Tetragonal Ag2PbSiTe4 from first principles

This crystal was modelled from Ag2CdSiTe4 (I-42m; itself a constructed crystal) by replacing Cd by Pb.

The geometry is from r2SCAN (our DFT code, 500 eV cutoff) under symmetry constraints. Single-point runs followed with r2SCAN+SOC (our DFT code). Values from the hybrid HSE06 (our DFT code) and PBEsol (our DFT code) follow a separate relaxation.

Computing times, on virtual CPUs of a shared AMD EPYC server
Method | k-points | One run
r2SCAN (our DFT code) | 8×8×8 | 4 min on 1 CPU
r2SCAN (VASP) | 8×8×8 | not given
PBEsol (our DFT code) | 8×8×8 | 2.8 min on 1 CPU
TM (VASP) | 8×8×8 | not given
r2SCAN+SOC (our DFT code) | 8×8×8 | 3.5 min on 4 CPUs
DD-RSH-CAM (our DFT code) | 4×4×4 | 2.5 min on 2 CPUs
HSE06 (our DFT code) | 8×8×8 | 2.7 min on 16 CPUs
One run is the wall time to compute the 8-atom cell from scratch, at fixed geometry with those k-points, plus any analysis of its bands, orbitals and charges, which differs between methods. One run of DD-RSH-CAM (our DFT code) leaves out the run for its permittivity.

A machine-learned potential finds that this structure, once disturbed, distorts and gains at least 13 meV per atom.

Band gap (eV): r2SCAN gives 0.52, HSE06 gives 0.83, PBEsol gives 0.27, r2SCAN+SOC gives 0.37
Formation energy (eV/atom): r2SCAN gives −0.161, HSE06 gives −0.204, PBEsol gives −0.055
Volume per atom (Å³): r2SCAN gives 33.68, HSE06 gives 33.92, PBEsol gives 32.47
Harmonic-mean electron mass (m_e): r2SCAN gives 0.761, HSE06 gives 0.717
Harmonic-mean hole mass (m_e): r2SCAN gives 0.35, HSE06 gives 0.33
Highest TO phonon at Γ (cm⁻¹): r2SCAN gives 331, PBEsol gives 329

In r2SCAN the gap is indirect; the valence edge is mainly Te p; the conduction edge is mainly Pb p and Te p.

At 0 K, r2SCAN finds no imaginary vibration at the zone centre, though PBEsol finds a vibration that is very soft or unstable.

Tetragonal, I-42m (No. 121), with a = 6.786 Å, c = 11.700 Å
Si 2b (0, 0, 1/2)
Ag 4d (0, 1/2, 1/4)
Pb 2a (0, 0, 0)
Te 8i (0.291, 0.291, 0.1314)

Si has 4 Te at 2.53 Å; Ag has 4 Te at 2.80 Å.